Relaxed structures: F-43m CdTe(100) on P4/nmm ThOTe(001)

4 cells of CdTe(100) on 5 of ThOTe(001), with [01-1] along [120]; the film is strained by +0.1% and +0.1% in the plane and +0.1% along its normal. The learned potential PET-MAD placed the film on the substrate, for up to three pairs of terminations. DFT then relaxed up to 6 Å on each side of the interface, with the rest of the substrate held and the rest of the film rigid, and the same atoms of each slab alone.

The interface (28 Cd, 30 O, 58 Te and 30 Th atoms), relaxed in r2SCAN+rVV10:
146
Lattice="4.1307 8.2614 0 -8.2614 4.1307 0 0 0 57.6" pbc="T T F"
Te -6.199 4.131 6.786
Te -2.068 4.131 6.786
Te 2.063 4.131 6.786
Te -2.068 8.262 6.786
Te 2.063 8.262 6.786
Th -0.004 2.065 8.337
Th -4.135 6.196 8.337
Th -0.004 6.196 8.337
Th -4.135 10.326 8.337
Th -0.004 10.326 8.337
O 0 -0.001 9.578
O -2.066 2.066 9.579
O -4.131 4.13 9.578
O 0 4.13 9.578
O -6.197 6.196 9.579
O -2.066 6.196 9.579
O 2.065 6.196 9.579
O -4.131 8.261 9.578
O 0 8.261 9.578
O -2.066 10.327 9.579
Th -6.199 4.132 10.846
Th -2.068 4.132 10.846
Th 2.063 4.132 10.846
Th -2.068 8.262 10.846
Th 2.063 8.262 10.846
Te -4.131 2.065 12.314
Te 0 2.065 12.314
Te -4.131 6.196 12.314
Te 0 6.196 12.314
Te -4.131 10.327 12.314
Te -6.196 4.131 14.442
Te -2.065 4.131 14.442
Te 2.065 4.131 14.442
Te -2.065 8.261 14.442
Te 2.065 8.261 14.442
Th -4.131 2.065 15.931
Th 0 2.065 15.931
Th -4.131 6.196 15.931
Th 0 6.196 15.931
Th -4.131 10.327 15.931
O 0 0 17.212
O -2.065 2.065 17.212
O -4.131 4.131 17.212
O 0 4.131 17.212
O -6.196 6.196 17.212
O -2.065 6.196 17.212
O 2.065 6.196 17.212
O -4.131 8.261 17.212
O 0 8.261 17.212
O -2.065 10.327 17.212
Th -6.196 4.131 18.492
Th -2.065 4.131 18.492
Th 2.065 4.131 18.492
Th -2.065 8.261 18.492
Th 2.065 8.261 18.492
Te -4.131 2.065 19.981
Te 0 2.065 19.981
Te -4.131 6.196 19.981
Te 0 6.196 19.981
Te -4.131 10.327 19.981
Te -6.196 4.131 22.109
Te -2.065 4.131 22.109
Te 2.065 4.131 22.109
Te -2.065 8.261 22.109
Te 2.065 8.261 22.109
Th -4.126 2.066 23.587
Th -0.006 2.064 23.586
Th -4.129 6.191 23.599
Th 0 6.197 23.588
Th -4.132 10.331 23.597
O -2.047 6.188 24.844
O 2.051 6.204 24.844
O -4.13 8.262 24.83
O -0.006 0.017 24.865
O -2.062 2.065 24.901
O -4.123 4.112 24.862
O -0.006 4.116 24.872
O -6.21 6.191 24.855
O 0.008 8.277 24.871
O -2.051 10.331 24.856
Th -6.197 4.132 26.116
Th -2.06 4.14 26.143
Th 2.067 4.136 26.108
Th -2.068 8.258 26.107
Th 2.062 8.253 26.144
Te -4.109 6.209 27.636
Te -4.151 10.309 27.644
Te -4.163 2.083 27.748
Te 0.001 6.199 27.7
Te 0.037 2.051 27.756
Cd 0.909 2.999 30.823
Cd -0.822 9.45 30.821
Te -1.389 4.335 31.147
Te 1.475 8.111 31.137
Te -4.931 6.108 31.297
Te -3.234 10.497 31.291
Cd -2.017 2.089 32.816
Cd 0.045 6.226 32.782
Cd -4.083 8.304 32.916
Cd -6.142 4.165 32.985
Te 0.018 1.098 34.517
Te -4.044 3.098 34.517
Te 2.073 5.202 34.491
Te -1.98 7.262 34.488
Cd 1.084 3.132 36.12
Cd -3.047 5.197 36.12
Cd 3.149 7.263 36.12
Cd -0.982 9.328 36.12
Te -0.982 4.165 37.753
Te -5.112 6.23 37.753
Te 1.084 8.296 37.753
Te -3.047 10.361 37.753
Cd -2.014 2.099 39.385
Cd -6.145 4.165 39.385
Cd 0.051 6.23 39.385
Cd -4.08 8.296 39.385
Te 0.051 1.067 41.018
Te -4.08 3.132 41.018
Te 2.116 5.197 41.018
Te -2.014 7.263 41.018
Cd 1.084 3.132 42.65
Cd -3.047 5.197 42.65
Cd 3.149 7.263 42.65
Cd -0.982 9.328 42.65
Te -0.982 4.165 44.283
Te -5.112 6.23 44.283
Te 1.084 8.296 44.283
Te -3.047 10.361 44.283
Cd -2.014 2.099 45.916
Cd -6.145 4.165 45.916
Cd 0.051 6.23 45.916
Cd -4.08 8.296 45.916
Te 0.037 1.073 47.54
Te -4.068 3.125 47.54
Te 2.128 5.19 47.54
Te -2.029 7.269 47.54
Cd 1.082 3.131 49.187
Cd -3.053 5.198 49.186
Cd 3.143 7.263 49.186
Cd -0.983 9.327 49.187
Cd -2.012 2.107 50.885
Te -0.839 4.46 50.859
Te -5.256 5.951 50.867
Te 0.94 8.016 50.867
Cd -4.077 8.303 50.885
Te -2.904 10.656 50.859

The strained slab of F-43m CdTe(100) alone (28 Cd and 28 Te atoms), relaxed in r2SCAN+rVV10:
56
Lattice="4.1307 8.2614 0 -8.2614 4.1307 0 0 0 33.6" pbc="T T F"
Cd 1.087 3.13 6.917
Cd -0.978 9.326 6.918
Te -1.276 4.316 6.96
Te -4.808 6.082 6.959
Te 1.388 8.147 6.959
Te -3.341 10.512 6.96
Cd -2.008 2.099 8.632
Cd -6.137 4.165 8.633
Cd 0.059 6.23 8.633
Cd -4.074 8.296 8.632
Te 0.066 1.083 10.282
Te -4.081 3.115 10.282
Te 2.115 5.181 10.282
Te -1.999 7.279 10.282
Cd 1.093 3.13 11.904
Cd -3.037 5.196 11.904
Cd 3.159 7.261 11.904
Cd -0.972 9.327 11.904
Te -0.972 4.163 13.537
Te -5.103 6.229 13.537
Te 1.093 8.294 13.537
Te -3.037 10.359 13.537
Cd -2.005 2.098 15.169
Cd -6.135 4.163 15.169
Cd 0.061 6.229 15.169
Cd -4.07 8.294 15.169
Te 0.061 1.065 16.802
Te -4.07 3.131 16.802
Te 2.126 5.196 16.802
Te -2.005 7.261 16.802
Cd 1.093 3.13 18.435
Cd -3.037 5.196 18.435
Cd 3.159 7.261 18.435
Cd -0.972 9.327 18.435
Te -0.972 4.163 20.067
Te -5.103 6.229 20.067
Te 1.093 8.294 20.067
Te -3.037 10.359 20.067
Cd -2.005 2.098 21.7
Cd -6.135 4.163 21.7
Cd 0.061 6.229 21.7
Cd -4.07 8.294 21.7
Te 0.047 1.071 23.324
Te -4.059 3.123 23.324
Te 2.138 5.189 23.324
Te -2.019 7.267 23.324
Cd 1.092 3.129 24.971
Cd -3.043 5.197 24.97
Cd 3.153 7.262 24.97
Cd -0.973 9.325 24.971
Te -0.829 4.458 26.644
Te -2.894 10.654 26.644
Cd -2.002 2.106 26.669
Te -5.246 5.949 26.651
Te 0.95 8.015 26.651
Cd -4.068 8.302 26.669

The interface (28 Cd, 30 O, 58 Te and 30 Th atoms), relaxed in r2SCAN+rVV10:
146
Lattice="4.1307 8.2614 0 -8.2614 4.1307 0 0 0 60.48" pbc="T T F"
Te -6.199 4.131 7.407
Te -2.068 4.131 7.407
Te 2.063 4.131 7.407
Te -2.068 8.262 7.407
Te 2.063 8.262 7.407
Th -0.004 2.065 8.958
Th -4.135 6.196 8.958
Th -0.004 6.196 8.958
Th -4.135 10.326 8.958
Th -0.004 10.326 8.958
O 0 -0.001 10.2
O -2.066 2.066 10.201
O -4.131 4.13 10.2
O 0 4.13 10.2
O -6.197 6.196 10.201
O -2.066 6.196 10.201
O 2.065 6.196 10.201
O -4.131 8.261 10.2
O 0 8.261 10.2
O -2.066 10.327 10.201
Th -6.199 4.132 11.468
Th -2.068 4.132 11.468
Th 2.063 4.132 11.468
Th -2.068 8.262 11.468
Th 2.063 8.262 11.468
Te -4.131 2.065 12.936
Te 0 2.065 12.936
Te -4.131 6.196 12.936
Te 0 6.196 12.936
Te -4.131 10.327 12.936
Te -6.196 4.131 15.064
Te -2.065 4.131 15.064
Te 2.065 4.131 15.064
Te -2.065 8.261 15.064
Te 2.065 8.261 15.064
Th -4.131 2.065 16.552
Th 0 2.065 16.552
Th -4.131 6.196 16.552
Th 0 6.196 16.552
Th -4.131 10.327 16.552
O 0 0 17.833
O -2.065 2.065 17.833
O -4.131 4.131 17.833
O 0 4.131 17.833
O -6.196 6.196 17.833
O -2.065 6.196 17.833
O 2.065 6.196 17.833
O -4.131 8.261 17.833
O 0 8.261 17.833
O -2.065 10.327 17.833
Th -6.196 4.131 19.114
Th -2.065 4.131 19.114
Th 2.065 4.131 19.114
Th -2.065 8.261 19.114
Th 2.065 8.261 19.114
Te -4.131 2.065 20.602
Te 0 2.065 20.602
Te -4.131 6.196 20.602
Te 0 6.196 20.602
Te -4.131 10.327 20.602
Te -6.196 4.131 22.73
Te -2.065 4.131 22.73
Te 2.065 4.131 22.73
Te -2.065 8.261 22.73
Te 2.065 8.261 22.73
Th 0.007 2.049 24.187
Th -4.147 2.075 24.23
Th -4.133 6.196 24.243
Th -0.005 6.205 24.182
Th -4.109 10.322 24.225
O 2.062 6.199 25.449
O -2.046 2.062 25.462
O -8.257 4.131 25.532
O -4.141 4.118 25.486
O -0.002 4.121 25.452
O -6.228 6.178 25.495
O -2.04 6.213 25.48
O -4.118 8.279 25.481
O -0.002 8.26 25.501
O -2.068 10.325 25.553
Th -2.059 4.146 26.693
Th 2.054 4.12 26.685
Th 2.059 8.254 26.706
Th -2.036 8.261 26.835
Th -6.206 4.12 26.871
Te -4.126 6.21 28.216
Te -4.016 2.055 28.317
Te 0.061 6.122 28.315
Te -4.257 10.309 28.327
Te -0.059 2.152 28.36
Te -5.917 4.176 30.368
Te -2.087 8.077 30.41
Cd 1.036 2.215 31.359
Cd -3.466 10.494 31.436
Cd -2.333 5.691 31.873
Cd -0.034 8.803 32.113
Te -0.328 4.005 33.041
Te 2.388 7.839 33.038
Te -4.585 6.331 33.348
Te -1.878 10.148 33.782
Cd 1.052 6.012 34.841
Cd -1.097 1.784 34.852
Cd -5.047 4.191 35.019
Cd -3.147 8.003 35.017
Te -3.118 2.896 36.566
Te -7.248 4.962 36.566
Te -1.052 7.027 36.566
Te -5.183 9.092 36.566
Cd -2.085 4.962 38.198
Cd -6.216 7.027 38.198
Cd -0.02 9.092 38.198
Cd -4.151 11.158 38.198
Te -0.02 3.929 39.831
Te -4.151 5.994 39.831
Te 2.046 8.06 39.831
Te -2.085 10.125 39.831
Cd -1.052 1.864 41.464
Cd -5.183 3.929 41.464
Cd 1.013 5.994 41.464
Cd -3.118 8.06 41.464
Te -3.118 2.896 43.096
Te -7.248 4.962 43.096
Te -1.052 7.027 43.096
Te -5.183 9.092 43.096
Cd -2.085 4.962 44.729
Cd -6.216 7.027 44.729
Cd -0.02 9.092 44.729
Cd -4.151 11.158 44.729
Te -0.02 3.929 46.361
Te -4.151 5.994 46.361
Te 2.046 8.06 46.361
Te -2.085 10.125 46.361
Cd -1.044 1.884 47.981
Cd -5.191 3.907 47.984
Cd 1.005 5.973 47.984
Cd -3.109 8.08 47.981
Te -3.112 2.905 49.632
Te -7.245 4.973 49.628
Te -1.049 7.039 49.628
Te -5.177 9.101 49.632
Cd -2.613 5.246 51.146
Cd 3.583 7.312 51.146
Cd -5.679 6.774 51.153
Cd 0.517 8.839 51.153
Te -4.175 5.944 53.215
Te 2.021 8.01 53.215

The strained slab of F-43m CdTe(100) alone (28 Cd and 28 Te atoms), relaxed in r2SCAN+rVV10:
56
Lattice="4.1307 8.2614 0 -8.2614 4.1307 0 0 0 38.4" pbc="T T F"
Te -7.239 4.931 7.442
Te -1.043 6.996 7.442
Cd -1.812 5.474 9.502
Cd -6.477 6.456 9.503
Cd -0.281 8.521 9.503
Cd -3.877 11.67 9.502
Te -0.012 3.901 11.036
Te -4.142 5.966 11.042
Te 2.054 8.031 11.042
Te -2.077 10.097 11.036
Cd -1.057 1.845 12.679
Cd -5.154 3.888 12.678
Cd 1.042 5.953 12.678
Cd -3.122 8.041 12.679
Te -3.106 2.864 14.303
Te -7.237 4.93 14.303
Te -1.041 6.995 14.303
Te -5.172 9.06 14.303
Cd -2.074 4.93 15.936
Cd -6.204 6.995 15.936
Cd -0.008 9.06 15.936
Cd -4.139 11.126 15.936
Te -0.008 3.897 17.569
Te -4.139 5.962 17.569
Te 2.057 8.028 17.569
Te -2.074 10.093 17.569
Cd -1.041 1.832 19.201
Cd -5.172 3.897 19.201
Cd 1.024 5.962 19.201
Cd -3.106 8.028 19.201
Te -3.106 2.864 20.834
Te -7.237 4.93 20.834
Te -1.041 6.995 20.834
Te -5.172 9.06 20.834
Cd -2.074 4.93 22.466
Cd -6.204 6.995 22.466
Cd -0.008 9.06 22.466
Cd -4.139 11.126 22.466
Te -0.008 3.897 24.099
Te -4.139 5.962 24.099
Te 2.057 8.028 24.099
Te -2.074 10.093 24.099
Cd -1.032 1.852 25.719
Cd -5.18 3.875 25.722
Cd 1.016 5.941 25.722
Cd -3.098 8.048 25.719
Te -3.101 2.873 27.37
Te -7.234 4.941 27.365
Te -1.038 7.007 27.365
Te -5.166 9.069 27.37
Cd -2.602 5.214 28.884
Cd -5.667 6.742 28.89
Cd 3.594 7.28 28.884
Cd 0.529 8.807 28.89
Te -4.164 5.912 30.952
Te 2.032 7.978 30.952
